Trigonal Li2TeBr6 from first principles

This crystal was derived from Ag2TeI6 (P-31m; itself a constructed crystal) by replacing Ag by Li, then replacing I by Br.

Structure relaxed by HSE06+D3 in the program VASP. Relaxed separately: r2SCAN+D3(BJ) (our DFT code) and the machine-learned potential MACE-MPA-0+D3(BJ).

Computing times, on virtual CPUs of a shared AMD EPYC server
Method | k-points | One run
HSE06+D3 (VASP) | 2×2×2 | not given
r2SCAN+D3(BJ) (our DFT code) | 4×4×4 | 23 s on 1 CPU
SCAN (GPAW) | 4×4×4 | not given
MVS (VASP) | 4×4×4 | not given
MACE-MPA-0+D3(BJ) | n/a | under 1 s on 1 CPU
One run is the wall time to compute the 9-atom cell from scratch, at fixed geometry with those k-points, plus any analysis of its bands, orbitals and charges, which differs between methods. Semilocal runs correct the energies, forces and stresses of HSE06+D3 (VASP) for a coarse k-mesh, and a single run's time leaves them out.

Spin-orbit coupling is left out of the properties listed below, though the crystal holds Te. The formation energy's elemental references include the Br2 molecule. HSE06+D3 (VASP): In tests on layered crystals, this functional mostly had a layer's own lattice within 1%, but put the layers 2 to 3% too far apart. The HSE06+D3 k-mesh is coarse, which can put its gap about 0.1 eV off.

data_Li2TeBr6
_symmetry_space_group_name_H-M 'P-31m'
_symmetry_Int_Tables_number 162
_cell_length_a 6.758
_cell_length_b 6.758
_cell_length_c 6.484
_cell_angle_alpha 90
_cell_angle_beta 90
_cell_angle_gamma 120
loop_
_atom_site_label
_atom_site_fract_x
_atom_site_fract_y
_atom_site_fract_z
Li1 0.3333 0.6667 0
Te1 0 0 0
Br1 0 0.3297 0.2359

Property | Method and value
Band gap (eV) | HSE06+D3 gives 3.08, r2SCAN+D3(BJ) gives 2.51
Formation energy (eV/atom) | r2SCAN+D3(BJ) gives −1.202, MACE-MPA-0+D3(BJ) gives −1.212
Volume per atom (Å³) | HSE06+D3 gives 28.50, r2SCAN+D3(BJ) gives 27.46, MACE-MPA-0+D3(BJ) gives 27.35
Bulk modulus (GPa) | MACE-MPA-0+D3(BJ) gives 18

In HSE06+D3 the gap is direct; the valence edge is mainly Br p; the conduction edge is mainly Te p and Br p. LDA in the program VASP disagrees on the volume per atom, giving 25.23 Å³. The hybrid MN15 in the program VASP has no result, as it failed a test of convergence.

At 0 K, HSE06+D3 finds no imaginary vibration at the zone centre.